Relaxed structures from a DFT study of H2 adsorbed on fluorinated rutile TiO2(110), with 5.2 terminal F and 5.2 bridging F per nm²

They can include metastable forms and reference structures, such as a clean host or a free molecule. Learned potentials proposed many of the starting structures, and made any amorphous part.

A slab (F12H14O72Ti36), relaxed in r2SCAN+rVV10 with the first 54 atoms held:
134
Lattice="10.9719 0 0 3.3121 10.4601 0 0 0 28" pbc="T T F"
H 0.694 0.504 5
H 3.074 2.247 5
H 5.455 3.991 5
H 7.835 5.734 5
H 10.216 7.477 5
H 12.597 9.221 5
H 6.2 1.511 5.433
O 2.484 1.582 5.391
O 4.865 3.325 5.391
H 8.581 3.255 5.433
H 10.962 4.998 5.433
O 7.245 5.068 5.391
H 2.371 6.741 5.433
O 9.626 6.812 5.391
H 4.751 8.485 5.433
O 12.007 8.555 5.391
H 7.132 10.228 5.433
O 3.415 10.299 5.391
O 6.676 0.872 6.001
O 9.057 2.615 6.001
O 11.438 4.358 6.001
O 2.846 6.102 6.001
O 5.227 7.845 6.001
O 7.608 9.588 6.001
Ti 0 0 7.27
Ti 5.486 0 7.27
O 9.032 0.152 7.27
O 4.321 1.591 7.27
Ti 2.381 1.743 7.27
Ti 7.867 1.743 7.27
O 11.413 1.895 7.27
O 6.701 3.335 7.27
Ti 4.761 3.487 7.27
Ti 10.247 3.487 7.27
O 2.821 3.639 7.27
O 9.082 5.078 7.27
Ti 1.656 5.23 7.27
Ti 7.142 5.23 7.27
O 5.202 5.382 7.27
O 11.463 6.821 7.27
Ti 4.037 6.973 7.27
Ti 9.523 6.973 7.27
O 7.583 7.125 7.27
O 2.871 8.565 7.27
Ti 6.417 8.717 7.27
Ti 11.903 8.717 7.27
O 9.963 8.869 7.27
O 5.252 10.308 7.27
O 6.676 0.872 8.538
O 9.057 2.615 8.538
O 11.438 4.358 8.538
O 2.846 6.102 8.538
O 5.227 7.845 8.538
O 7.608 9.588 8.538
O 2.405 1.734 9.28
O 4.786 3.478 9.28
O 7.167 5.221 9.28
O 9.548 6.965 9.28
O 11.928 8.708 9.28
O 3.337 10.451 9.28
O 8.619 0.723 10.529
Ti 6.679 0.853 10.499
O 4.76 0.998 10.544
O 10.999 2.466 10.53
Ti 9.059 2.595 10.499
O 7.141 2.742 10.543
O 2.408 4.21 10.529
Ti 11.44 4.339 10.498
O 9.522 4.485 10.544
O 4.789 5.953 10.53
Ti 2.849 6.083 10.498
O 11.902 6.228 10.544
O 7.17 7.696 10.529
Ti 5.23 7.826 10.499
O 3.311 7.972 10.544
O 9.55 9.44 10.53
Ti 7.61 9.569 10.498
O 5.692 9.715 10.543
Ti 1.158 0.826 10.572
Ti 3.538 2.569 10.573
Ti 5.919 4.312 10.572
Ti 8.3 6.055 10.573
Ti 10.68 7.799 10.572
Ti 13.061 9.542 10.572
O 2.393 1.739 11.82
O 4.774 3.482 11.82
O 7.155 5.225 11.821
O 9.535 6.969 11.82
O 11.916 8.712 11.821
O 3.325 10.456 11.821
O 6.695 0.859 12.522
O 9.072 2.599 12.522
O 11.455 4.345 12.52
O 2.863 6.088 12.521
O 5.245 7.831 12.521
O 7.624 9.574 12.52
Ti 5.451 0.057 13.709
Ti 7.831 1.8 13.719
Ti 10.212 3.543 13.71
Ti 12.593 5.286 13.713
Ti 4.001 7.03 13.711
Ti 6.382 8.773 13.713
O 9.028 0.168 13.812
O 4.355 1.554 13.768
O 11.408 1.911 13.807
O 6.737 3.298 13.771
O 2.817 3.655 13.806
O 9.118 5.042 13.769
O 5.198 5.398 13.806
O 11.498 6.784 13.769
O 7.579 7.142 13.806
O 2.907 8.528 13.767
O 9.96 8.886 13.807
O 5.288 10.271 13.769
Ti 10.946 0.045 13.901
Ti 2.354 1.788 13.903
Ti 4.735 3.532 13.902
Ti 7.116 5.275 13.902
Ti 9.496 7.018 13.902
Ti 11.877 8.761 13.901
F 6.681 0.868 15.019
F 9.068 2.616 15.019
F 11.448 4.353 15.018
F 2.857 6.097 15.019
F 5.237 7.84 15.019
F 7.619 9.584 15.018
F 2.428 1.69 15.653
F 4.809 3.433 15.653
F 7.19 5.177 15.653
F 9.57 6.921 15.653
F 11.957 8.655 15.652
F 3.366 10.399 15.652
H 8.809 0.448 17.217
H 8.399 1.02 17.458

A slab (F12H14O72Ti36), relaxed in r2SCAN+rVV10 with the first 54 atoms held:
134
Lattice="10.9719 0 0 3.3121 10.4601 0 0 0 28" pbc="T T F"
H 0.694 0.504 5
H 3.074 2.247 5
H 5.455 3.991 5
H 7.835 5.734 5
H 10.216 7.477 5
H 12.597 9.221 5
H 6.2 1.511 5.433
O 2.484 1.582 5.391
O 4.865 3.325 5.391
H 8.581 3.255 5.433
H 10.962 4.998 5.433
O 7.245 5.068 5.391
H 2.371 6.741 5.433
O 9.626 6.812 5.391
H 4.751 8.485 5.433
O 12.007 8.555 5.391
H 7.132 10.228 5.433
O 3.415 10.299 5.391
O 6.676 0.872 6.001
O 9.057 2.615 6.001
O 11.438 4.358 6.001
O 2.846 6.102 6.001
O 5.227 7.845 6.001
O 7.608 9.588 6.001
Ti 0 0 7.27
Ti 5.486 0 7.27
O 9.032 0.152 7.27
O 4.321 1.591 7.27
Ti 2.381 1.743 7.27
Ti 7.867 1.743 7.27
O 11.413 1.895 7.27
O 6.701 3.335 7.27
Ti 4.761 3.487 7.27
Ti 10.247 3.487 7.27
O 2.821 3.639 7.27
O 9.082 5.078 7.27
Ti 1.656 5.23 7.27
Ti 7.142 5.23 7.27
O 5.202 5.382 7.27
O 11.463 6.821 7.27
Ti 4.037 6.973 7.27
Ti 9.523 6.973 7.27
O 7.583 7.125 7.27
O 2.871 8.565 7.27
Ti 6.417 8.717 7.27
Ti 11.903 8.717 7.27
O 9.963 8.869 7.27
O 5.252 10.308 7.27
O 6.676 0.872 8.538
O 9.057 2.615 8.538
O 11.438 4.358 8.538
O 2.846 6.102 8.538
O 5.227 7.845 8.538
O 7.608 9.588 8.538
O 2.405 1.734 9.28
O 4.786 3.478 9.28
O 7.167 5.221 9.28
O 9.548 6.964 9.28
O 11.928 8.708 9.28
O 3.337 10.451 9.28
O 8.619 0.723 10.529
Ti 6.678 0.852 10.499
O 4.76 0.998 10.544
O 10.999 2.466 10.53
Ti 9.059 2.595 10.499
O 7.141 2.741 10.544
O 2.409 4.21 10.529
Ti 11.44 4.338 10.498
O 9.522 4.485 10.544
O 4.789 5.953 10.53
Ti 2.848 6.082 10.498
O 11.902 6.228 10.544
O 7.17 7.696 10.529
Ti 5.229 7.825 10.499
O 3.311 7.972 10.544
O 9.55 9.44 10.53
Ti 7.61 9.569 10.498
O 5.692 9.715 10.544
Ti 1.157 0.825 10.572
Ti 3.538 2.569 10.574
Ti 5.918 4.312 10.572
Ti 8.299 6.055 10.574
Ti 10.679 7.799 10.572
Ti 13.061 9.542 10.573
O 2.393 1.739 11.821
O 4.774 3.482 11.821
O 7.155 5.225 11.821
O 9.535 6.969 11.821
O 11.917 8.712 11.821
O 3.325 10.455 11.821
O 6.696 0.858 12.522
O 9.073 2.599 12.522
O 11.456 4.344 12.521
O 2.863 6.087 12.521
O 5.245 7.83 12.521
O 7.625 9.573 12.52
Ti 5.451 0.056 13.71
Ti 7.832 1.798 13.719
Ti 10.212 3.542 13.71
Ti 12.593 5.285 13.713
Ti 4.002 7.029 13.711
Ti 6.383 8.772 13.713
O 9.028 0.168 13.812
O 4.356 1.554 13.769
O 11.408 1.91 13.807
O 6.737 3.297 13.772
O 2.818 3.654 13.807
O 9.118 5.041 13.769
O 5.199 5.397 13.806
O 11.498 6.783 13.769
O 7.579 7.141 13.807
O 2.908 8.527 13.767
O 9.961 8.885 13.807
O 5.289 10.271 13.769
Ti 10.947 0.043 13.901
Ti 2.354 1.787 13.903
Ti 4.735 3.531 13.902
Ti 7.116 5.274 13.903
Ti 9.496 7.017 13.903
Ti 11.877 8.76 13.901
F 6.681 0.867 15.019
F 9.069 2.615 15.019
F 11.448 4.352 15.018
F 2.857 6.097 15.019
F 5.237 7.84 15.019
F 7.619 9.583 15.018
F 2.428 1.689 15.654
F 4.809 3.432 15.653
F 7.19 5.177 15.654
F 9.571 6.92 15.654
F 11.959 8.653 15.652
F 3.367 10.398 15.653
H 8.82 0.455 17.21
H 8.393 1.014 17.45

A slab (F12H14O72Ti36), relaxed in r2SCAN+rVV10 with the first 54 atoms held:
134
Lattice="10.9719 0 0 3.3121 10.4601 0 0 0 28" pbc="T T F"
H 0.694 0.504 5
H 3.074 2.247 5
H 5.455 3.991 5
H 7.835 5.734 5
H 10.216 7.477 5
H 12.597 9.221 5
H 6.2 1.511 5.433
O 2.484 1.582 5.391
O 4.865 3.325 5.391
H 8.581 3.255 5.433
H 10.962 4.998 5.433
O 7.245 5.068 5.391
H 2.371 6.741 5.433
O 9.626 6.812 5.391
H 4.751 8.485 5.433
O 12.007 8.555 5.391
H 7.132 10.228 5.433
O 3.415 10.299 5.391
O 6.676 0.872 6.001
O 9.057 2.615 6.001
O 11.438 4.358 6.001
O 2.846 6.102 6.001
O 5.227 7.845 6.001
O 7.608 9.588 6.001
Ti 0 0 7.27
Ti 5.486 0 7.27
O 9.032 0.152 7.27
O 4.321 1.591 7.27
Ti 2.381 1.743 7.27
Ti 7.867 1.743 7.27
O 11.413 1.895 7.27
O 6.701 3.335 7.27
Ti 4.761 3.487 7.27
Ti 10.247 3.487 7.27
O 2.821 3.639 7.27
O 9.082 5.078 7.27
Ti 1.656 5.23 7.27
Ti 7.142 5.23 7.27
O 5.202 5.382 7.27
O 11.463 6.821 7.27
Ti 4.037 6.973 7.27
Ti 9.523 6.973 7.27
O 7.583 7.125 7.27
O 2.871 8.565 7.27
Ti 6.417 8.717 7.27
Ti 11.903 8.717 7.27
O 9.963 8.869 7.27
O 5.252 10.308 7.27
O 6.676 0.872 8.538
O 9.057 2.615 8.538
O 11.438 4.358 8.538
O 2.846 6.102 8.538
O 5.227 7.845 8.538
O 7.608 9.588 8.538
O 2.405 1.735 9.279
O 4.785 3.478 9.28
O 7.166 5.221 9.279
O 9.547 6.965 9.28
O 11.927 8.708 9.279
O 3.336 10.451 9.28
O 8.618 0.724 10.531
Ti 6.679 0.853 10.498
O 4.76 0.999 10.543
O 10.999 2.467 10.53
Ti 9.06 2.597 10.499
O 7.141 2.742 10.543
O 2.408 4.21 10.531
Ti 11.44 4.34 10.499
O 9.521 4.485 10.542
O 4.789 5.953 10.53
Ti 2.849 6.083 10.498
O 11.902 6.229 10.543
O 7.169 7.697 10.53
Ti 5.23 7.826 10.499
O 3.311 7.972 10.543
O 9.55 9.44 10.53
Ti 7.61 9.57 10.498
O 5.691 9.715 10.543
Ti 1.158 0.827 10.574
Ti 3.539 2.57 10.57
Ti 5.92 4.313 10.575
Ti 8.3 6.057 10.57
Ti 10.681 7.8 10.574
Ti 13.062 9.543 10.57
O 2.393 1.738 11.82
O 4.775 3.481 11.82
O 7.155 5.225 11.82
O 9.536 6.968 11.821
O 11.916 8.711 11.82
O 3.325 10.455 11.82
O 6.691 0.86 12.52
O 9.073 2.605 12.522
O 11.451 4.346 12.522
O 2.862 6.09 12.52
O 5.242 7.833 12.521
O 7.623 9.577 12.521
Ti 5.45 0.057 13.713
Ti 7.831 1.8 13.71
Ti 10.211 3.543 13.719
Ti 12.592 5.286 13.709
Ti 4 7.03 13.713
Ti 6.382 8.773 13.711
O 9.027 0.169 13.802
O 4.355 1.555 13.772
O 11.408 1.913 13.805
O 6.737 3.3 13.773
O 2.817 3.656 13.802
O 9.117 5.042 13.778
O 5.197 5.399 13.803
O 11.496 6.785 13.772
O 7.578 7.143 13.801
O 2.906 8.529 13.772
O 9.959 8.886 13.803
O 5.287 10.272 13.772
Ti 10.944 0.045 13.902
Ti 2.353 1.788 13.901
Ti 4.734 3.532 13.902
Ti 7.114 5.276 13.901
Ti 9.495 7.019 13.901
Ti 11.875 8.762 13.901
F 6.687 0.867 15.018
F 9.067 2.604 15.019
F 11.454 4.353 15.018
F 2.857 6.096 15.018
F 5.238 7.84 15.019
F 7.618 9.583 15.019
F 2.425 1.695 15.653
F 4.805 3.438 15.653
F 7.18 5.189 15.654
F 9.562 6.932 15.654
F 11.948 8.668 15.653
F 3.356 10.411 15.653
H 9.406 4.713 17.248
H 9.781 4.135 17.526

A slab (F12H14O72Ti36), relaxed in r2SCAN+rVV10 with the first 54 atoms held:
134
Lattice="10.9719 0 0 3.3121 10.4601 0 0 0 28" pbc="T T F"
H 0.694 0.504 5
H 3.074 2.247 5
H 5.455 3.991 5
H 7.835 5.734 5
H 10.216 7.477 5
H 12.597 9.221 5
H 6.2 1.511 5.433
O 2.484 1.582 5.391
O 4.865 3.325 5.391
H 8.581 3.255 5.433
H 10.962 4.998 5.433
O 7.245 5.068 5.391
H 2.371 6.741 5.433
O 9.626 6.812 5.391
H 4.751 8.485 5.433
O 12.007 8.555 5.391
H 7.132 10.228 5.433
O 3.415 10.299 5.391
O 6.676 0.872 6.001
O 9.057 2.615 6.001
O 11.438 4.358 6.001
O 2.846 6.102 6.001
O 5.227 7.845 6.001
O 7.608 9.588 6.001
Ti 0 0 7.27
Ti 5.486 0 7.27
O 9.032 0.152 7.27
O 4.321 1.591 7.27
Ti 2.381 1.743 7.27
Ti 7.867 1.743 7.27
O 11.413 1.895 7.27
O 6.701 3.335 7.27
Ti 4.761 3.487 7.27
Ti 10.247 3.487 7.27
O 2.821 3.639 7.27
O 9.082 5.078 7.27
Ti 1.656 5.23 7.27
Ti 7.142 5.23 7.27
O 5.202 5.382 7.27
O 11.463 6.821 7.27
Ti 4.037 6.973 7.27
Ti 9.523 6.973 7.27
O 7.583 7.125 7.27
O 2.871 8.565 7.27
Ti 6.417 8.717 7.27
Ti 11.903 8.717 7.27
O 9.963 8.869 7.27
O 5.252 10.308 7.27
O 6.676 0.872 8.538
O 9.057 2.615 8.538
O 11.438 4.358 8.538
O 2.846 6.102 8.538
O 5.227 7.845 8.538
O 7.608 9.588 8.538
O 2.405 1.734 9.28
O 4.786 3.478 9.28
O 7.167 5.221 9.28
O 9.548 6.964 9.28
O 11.928 8.708 9.28
O 3.337 10.451 9.28
O 8.619 0.723 10.53
Ti 6.679 0.852 10.498
O 4.76 0.998 10.544
O 11 2.466 10.529
Ti 9.06 2.596 10.499
O 7.141 2.742 10.544
O 2.408 4.21 10.53
Ti 11.44 4.338 10.499
O 9.522 4.485 10.543
O 4.789 5.953 10.529
Ti 2.849 6.082 10.498
O 11.902 6.228 10.544
O 7.17 7.696 10.53
Ti 5.229 7.825 10.499
O 3.311 7.972 10.544
O 9.55 9.44 10.529
Ti 7.61 9.569 10.498
O 5.692 9.715 10.544
Ti 1.158 0.825 10.572
Ti 3.539 2.569 10.573
Ti 5.919 4.312 10.573
Ti 8.3 6.055 10.572
Ti 10.681 7.799 10.573
Ti 13.061 9.542 10.573
O 2.393 1.739 11.821
O 4.774 3.482 11.82
O 7.155 5.225 11.821
O 9.535 6.968 11.821
O 11.916 8.713 11.821
O 3.325 10.456 11.821
O 6.693 0.856 12.52
O 9.076 2.602 12.522
O 11.453 4.342 12.522
O 2.865 6.088 12.52
O 5.244 7.83 12.521
O 7.625 9.574 12.521
Ti 5.451 0.056 13.713
Ti 7.831 1.8 13.71
Ti 10.212 3.543 13.719
Ti 12.593 5.286 13.71
Ti 4.002 7.029 13.713
Ti 6.382 8.773 13.711
O 9.029 0.168 13.807
O 4.357 1.554 13.769
O 11.409 1.911 13.812
O 6.736 3.297 13.768
O 2.817 3.654 13.807
O 9.118 5.041 13.771
O 5.198 5.398 13.806
O 11.499 6.785 13.768
O 7.579 7.141 13.806
O 2.907 8.527 13.769
O 9.96 8.885 13.807
O 5.288 10.271 13.767
Ti 10.945 0.044 13.901
Ti 2.355 1.788 13.901
Ti 4.735 3.531 13.902
Ti 7.115 5.274 13.902
Ti 9.496 7.018 13.902
Ti 11.877 8.761 13.903
F 6.688 0.867 15.018
F 9.062 2.611 15.019
F 11.449 4.359 15.019
F 2.857 6.096 15.018
F 5.238 7.84 15.019
F 7.618 9.583 15.019
F 2.435 1.682 15.652
F 4.809 3.433 15.653
F 7.19 5.176 15.653
F 9.572 6.92 15.653
F 11.951 8.663 15.653
F 3.366 10.399 15.652
H 11.204 2.198 17.213
H 10.789 2.765 17.455
